Relaxed structures: P42/mnm ZnF2(100) on R-3c Al2O3(01-12)

5 cells of ZnF2(100) on 3 of Al2O3(01-12), with [010] along [2-1-10]; the film is strained by +1.4% and −2.0% in the plane and +0.4% along its normal. The learned potential PET-MAD placed the film on the substrate, for up to three pairs of terminations. DFT then relaxed up to 6 Å on each side of the interface, with the rest of the substrate held and the rest of the film rigid, and the same atoms of each slab alone.

The interface (60 Al, 80 F, 90 O and 40 Zn atoms), relaxed in r2SCAN+rVV10:
270
Lattice="4.7491 0 0 0 15.3436 0 0 0 50.4" pbc="T T F"
O 3.141 1.017 7.419
O 3.983 3.575 7.421
O 3.141 6.132 7.419
O 3.983 8.689 7.421
O 3.141 11.246 7.419
O 3.983 13.803 7.421
Al 4.614 0.123 7.828
Al 2.51 2.68 7.828
Al 4.614 5.237 7.828
Al 2.51 7.795 7.828
Al 4.614 10.352 7.828
Al 2.51 12.909 7.828
O 0.93 1.597 8.334
O 1.445 4.154 8.334
O 0.93 6.712 8.334
O 1.445 9.268 8.334
O 0.93 11.826 8.334
O 1.445 14.383 8.334
Al 2.357 0.474 9.109
Al 0.019 3.032 9.11
Al 2.357 5.589 9.109
Al 0.019 8.146 9.11
Al 2.357 10.703 9.109
Al 0.019 13.261 9.11
O 3.11 2.291 9.559
O 4.014 4.849 9.559
O 3.11 7.406 9.559
O 4.014 9.964 9.559
O 3.11 12.521 9.559
O 4.014 15.078 9.559
O 1.638 0.562 10.835
O 0.736 3.118 10.836
O 1.638 5.676 10.835
O 0.736 8.232 10.836
O 1.638 10.791 10.835
O 0.736 13.347 10.836
Al 2.376 2.348 11.221
Al 4.748 4.905 11.222
Al 2.376 7.463 11.221
Al 4.748 10.02 11.222
Al 2.376 12.577 11.221
Al 4.748 15.134 11.222
O 3.829 1.233 11.929
O 3.295 3.791 11.929
O 3.829 6.348 11.929
O 3.295 8.905 11.929
O 3.829 11.462 11.929
O 3.295 14.02 11.929
Al 2.375 0.119 12.637
Al 0 2.676 12.637
Al 2.375 5.233 12.637
Al 0 7.79 12.637
Al 2.375 10.348 12.637
Al 0 12.905 12.637
O 1.647 1.909 12.992
O 0.727 4.466 12.992
O 1.647 7.023 12.992
O 0.727 9.58 12.992
O 1.647 12.138 12.992
O 0.727 14.695 12.992
O 3.102 0.206 14.338
O 4.022 2.763 14.338
O 3.102 5.32 14.338
O 4.022 7.878 14.338
O 3.102 10.435 14.338
O 4.022 12.992 14.338
Al 2.375 1.996 14.693
Al 0 4.553 14.693
Al 2.375 7.11 14.693
Al 0 9.668 14.693
Al 2.375 12.225 14.693
Al 0 14.782 14.693
O 0.92 0.881 15.401
O 1.454 3.438 15.401
O 0.92 5.996 15.401
O 1.454 8.553 15.401
O 0.92 11.11 15.401
O 1.454 13.667 15.401
Al 0 2.323 16.109
Al 2.375 4.881 16.109
Al 0 7.438 16.109
Al 2.375 9.995 16.109
Al 0 12.552 16.109
Al 2.375 15.11 16.109
O 3.102 1.556 16.464
O 4.022 4.114 16.464
O 3.102 6.671 16.464
O 4.022 9.228 16.464
O 3.102 11.785 16.464
O 4.022 14.343 16.464
O 0.727 2.411 17.81
O 1.647 4.968 17.81
O 0.727 7.525 17.81
O 1.647 10.082 17.81
O 0.727 12.64 17.81
O 1.647 15.197 17.81
Al 2.375 1.643 18.165
Al 0 4.201 18.165
Al 2.375 6.758 18.165
Al 0 9.315 18.165
Al 2.375 11.873 18.165
Al 0 14.43 18.165
O 3.831 0.532 18.865
O 3.295 3.088 18.883
O 3.831 5.643 18.884
O 3.295 8.198 18.884
O 3.825 10.75 18.859
O 3.29 13.318 18.851
Al 0 12.196 19.537
Al 4.748 1.974 19.591
Al 2.379 4.531 19.611
Al 0.002 7.081 19.605
Al 2.375 9.635 19.584
Al 2.374 14.763 19.566
O 1.643 1.203 19.945
O 1.635 11.418 19.924
O 0.731 13.986 19.929
O 0.731 3.756 19.963
O 1.65 6.315 19.967
O 0.727 8.877 19.96
O 3.994 12.252 21.179
O 3.108 14.839 21.245
O 4.019 2.031 21.294
O 3.119 4.609 21.317
O 4.022 7.173 21.307
O 3.1 9.747 21.305
Al 2.362 11.511 21.608
Al 0.005 14.105 21.628
Al 2.365 1.279 21.664
Al 0.019 3.833 21.686
Al 2.376 6.41 21.694
Al 0.007 8.951 21.677
O 1.452 12.921 22.313
O 0.951 0.149 22.354
O 1.453 2.717 22.389
O 0.936 5.285 22.403
O 1.459 7.868 22.387
O 0.921 10.432 22.401
Al 4.672 11.914 22.85
Al 4.719 1.565 23.043
Al 2.445 14.355 22.995
Al 2.409 4.184 23.086
Al 4.741 6.751 23.094
Al 2.405 9.352 23.089
O 4.023 13.539 23.294
O 3.983 3.303 23.446
O 3.992 8.516 23.427
O 3.142 0.724 23.451
O 3.157 5.923 23.486
O 3.162 11.128 23.478
F 1.824 14.04 24.648
F 0.733 1.465 24.667
F 1.724 4.143 24.733
F 0.717 6.755 24.71
F 1.743 9.322 24.691
Zn 4.594 8.957 25.227
Zn 2.902 12.212 25.244
Zn 2.467 0.547 25.347
Zn 4.627 3.313 25.278
Zn 2.553 6.138 25.408
F 3.95 10.672 26.08
F 3.823 13.645 26.233
F 3.819 4.772 26.302
F 3.587 7.613 26.33
F 3.569 1.764 26.359
F 1.433 12.126 26.676
F 1.318 0.049 26.913
F 1.053 3.005 26.911
F 1.041 9.051 26.945
F 1.388 6.069 27.073
Zn 0.411 13.712 27.648
Zn 0.337 10.706 27.798
Zn 0.209 1.453 27.887
Zn 0.318 4.571 27.915
Zn 0.231 7.572 27.912
F 4.153 12.217 28.676
F 4.088 15.224 28.701
F 4.088 3.033 28.809
F 4.072 6.066 28.785
F 4.056 9.179 28.77
F 1.75 10.696 29.217
F 1.744 13.724 29.18
F 1.718 1.465 29.254
F 1.723 4.529 29.296
F 1.693 7.607 29.302
Zn 2.658 3.001 30.176
Zn 2.658 6.07 30.176
Zn 2.658 9.139 30.176
Zn 2.658 12.207 30.176
Zn 2.658 15.276 30.176
F 3.574 1.471 31.127
F 3.574 4.54 31.127
F 3.574 7.609 31.127
F 3.574 10.678 31.127
F 3.574 13.746 31.127
F 1.199 3.007 31.573
F 1.199 6.075 31.573
F 1.199 9.144 31.573
F 1.199 12.213 31.573
F 1.199 15.281 31.573
Zn 0.283 1.467 32.526
Zn 0.283 4.536 32.526
Zn 0.283 7.605 32.526
Zn 0.283 10.673 32.526
Zn 0.283 13.742 32.526
F 4.119 2.995 33.479
F 4.119 6.063 33.479
F 4.119 9.132 33.479
F 4.119 12.201 33.479
F 4.119 15.269 33.479
F 1.745 1.46 33.922
F 1.745 4.529 33.922
F 1.745 7.598 33.922
F 1.745 10.666 33.922
F 1.745 13.735 33.922
Zn 2.658 3.001 34.876
Zn 2.658 6.07 34.876
Zn 2.658 9.139 34.876
Zn 2.658 12.207 34.876
Zn 2.658 15.276 34.876
F 3.574 1.471 35.828
F 3.574 4.54 35.828
F 3.574 7.609 35.828
F 3.574 10.678 35.828
F 3.574 13.746 35.828
F 1.199 3.007 36.273
F 1.199 6.075 36.273
F 1.199 9.144 36.273
F 1.199 12.213 36.273
F 1.199 15.281 36.273
Zn 0.283 1.467 37.226
Zn 0.283 4.536 37.226
Zn 0.283 7.605 37.226
Zn 0.283 10.673 37.226
Zn 0.283 13.742 37.226
F 4.098 3 38.158
F 4.098 6.068 38.158
F 4.098 9.137 38.158
F 4.098 12.206 38.158
F 4.098 15.274 38.158
F 1.719 1.466 38.651
F 1.719 4.535 38.651
F 1.719 7.604 38.651
F 1.719 10.672 38.651
F 1.719 13.741 38.651
Zn 2.662 3.002 39.578
Zn 2.662 6.07 39.578
Zn 2.662 9.139 39.578
Zn 2.662 12.208 39.578
Zn 2.662 15.277 39.578
F 3.635 1.467 40.478
F 3.635 4.536 40.478
F 3.635 7.605 40.478
F 3.635 10.673 40.478
F 3.635 13.742 40.478
F 1.321 3.001 41.068
F 1.321 6.07 41.068
F 1.321 9.138 41.068
F 1.321 12.207 41.068
F 1.321 15.276 41.068
Zn 0.247 1.465 41.952
Zn 0.247 4.534 41.952
Zn 0.247 7.602 41.952
Zn 0.247 10.671 41.952
Zn 0.247 13.74 41.952
F 4.412 2.999 42.952
F 4.412 6.068 42.952
F 4.412 9.137 42.952
F 4.412 12.205 42.952
F 4.412 15.274 42.952

The strained slab of P42/mnm ZnF2(100) alone (80 F and 40 Zn atoms), relaxed in r2SCAN+rVV10:
120
Lattice="4.7491 0 0 0 15.3436 0 0 0 32" pbc="T T F"
F 2.037 1.459 6.76
F 2.038 4.528 6.76
F 2.038 7.597 6.76
F 2.037 10.665 6.761
F 2.037 13.734 6.76
Zn 2.613 2.994 7.763
Zn 2.613 6.063 7.763
Zn 2.613 9.131 7.763
Zn 2.612 12.2 7.763
Zn 2.612 15.269 7.763
F 3.702 1.46 8.63
F 3.701 4.529 8.63
F 3.701 7.597 8.631
F 3.701 10.666 8.63
F 3.701 13.735 8.63
F 1.259 2.995 9.231
F 1.26 6.064 9.231
F 1.26 9.132 9.232
F 1.26 12.201 9.231
F 1.259 15.27 9.231
Zn 0.279 1.461 10.13
Zn 0.278 4.53 10.13
Zn 0.278 7.598 10.13
Zn 0.278 10.667 10.13
Zn 0.279 13.736 10.13
F 4.08 2.995 11.052
F 4.079 6.064 11.052
F 4.079 9.133 11.051
F 4.079 12.202 11.051
F 4.08 15.27 11.053
F 1.713 1.461 11.55
F 1.713 4.529 11.55
F 1.713 7.598 11.549
F 1.713 10.667 11.549
F 1.713 13.736 11.55
Zn 2.649 2.995 12.477
Zn 2.649 6.064 12.477
Zn 2.649 9.133 12.477
Zn 2.649 12.201 12.477
Zn 2.649 15.27 12.477
F 3.564 1.466 13.429
F 3.564 4.534 13.429
F 3.564 7.603 13.429
F 3.564 10.672 13.429
F 3.564 13.74 13.429
F 1.189 3.001 13.874
F 1.189 6.069 13.874
F 1.189 9.138 13.874
F 1.189 12.207 13.874
F 1.189 15.275 13.874
Zn 0.273 1.461 14.827
Zn 0.273 4.53 14.827
Zn 0.273 7.599 14.827
Zn 0.273 10.667 14.827
Zn 0.273 13.736 14.827
F 4.109 2.989 15.78
F 4.109 6.057 15.78
F 4.109 9.126 15.78
F 4.109 12.195 15.78
F 4.109 15.264 15.78
F 1.735 1.454 16.223
F 1.735 4.523 16.223
F 1.735 7.592 16.223
F 1.735 10.661 16.223
F 1.735 13.729 16.223
Zn 2.649 2.995 17.177
Zn 2.649 6.064 17.177
Zn 2.649 9.133 17.177
Zn 2.649 12.201 17.177
Zn 2.649 15.27 17.177
F 3.564 1.466 18.129
F 3.564 4.534 18.129
F 3.564 7.603 18.129
F 3.564 10.672 18.129
F 3.564 13.74 18.129
F 1.189 3.001 18.574
F 1.189 6.069 18.574
F 1.189 9.138 18.574
F 1.189 12.207 18.574
F 1.189 15.275 18.574
Zn 0.273 1.461 19.527
Zn 0.273 4.53 19.527
Zn 0.273 7.599 19.527
Zn 0.273 10.667 19.527
Zn 0.273 13.736 19.527
F 4.088 2.994 20.459
F 4.088 6.062 20.459
F 4.088 9.131 20.459
F 4.088 12.2 20.459
F 4.088 15.269 20.459
F 1.709 1.461 20.952
F 1.709 4.529 20.952
F 1.709 7.598 20.952
F 1.709 10.667 20.952
F 1.709 13.735 20.952
Zn 2.652 2.996 21.879
Zn 2.652 6.064 21.879
Zn 2.652 9.133 21.879
Zn 2.652 12.202 21.879
Zn 2.652 15.271 21.879
F 3.626 1.461 22.779
F 3.626 4.53 22.779
F 3.626 7.599 22.779
F 3.626 10.668 22.779
F 3.626 13.736 22.779
F 1.311 2.995 23.37
F 1.311 6.064 23.37
F 1.311 9.132 23.37
F 1.311 12.201 23.37
F 1.311 15.27 23.37
Zn 0.238 1.459 24.253
Zn 0.238 4.528 24.253
Zn 0.238 7.596 24.253
Zn 0.238 10.665 24.253
Zn 0.238 13.734 24.253
F 4.403 2.993 25.253
F 4.403 6.062 25.253
F 4.403 9.131 25.253
F 4.403 12.2 25.253
F 4.403 15.268 25.253
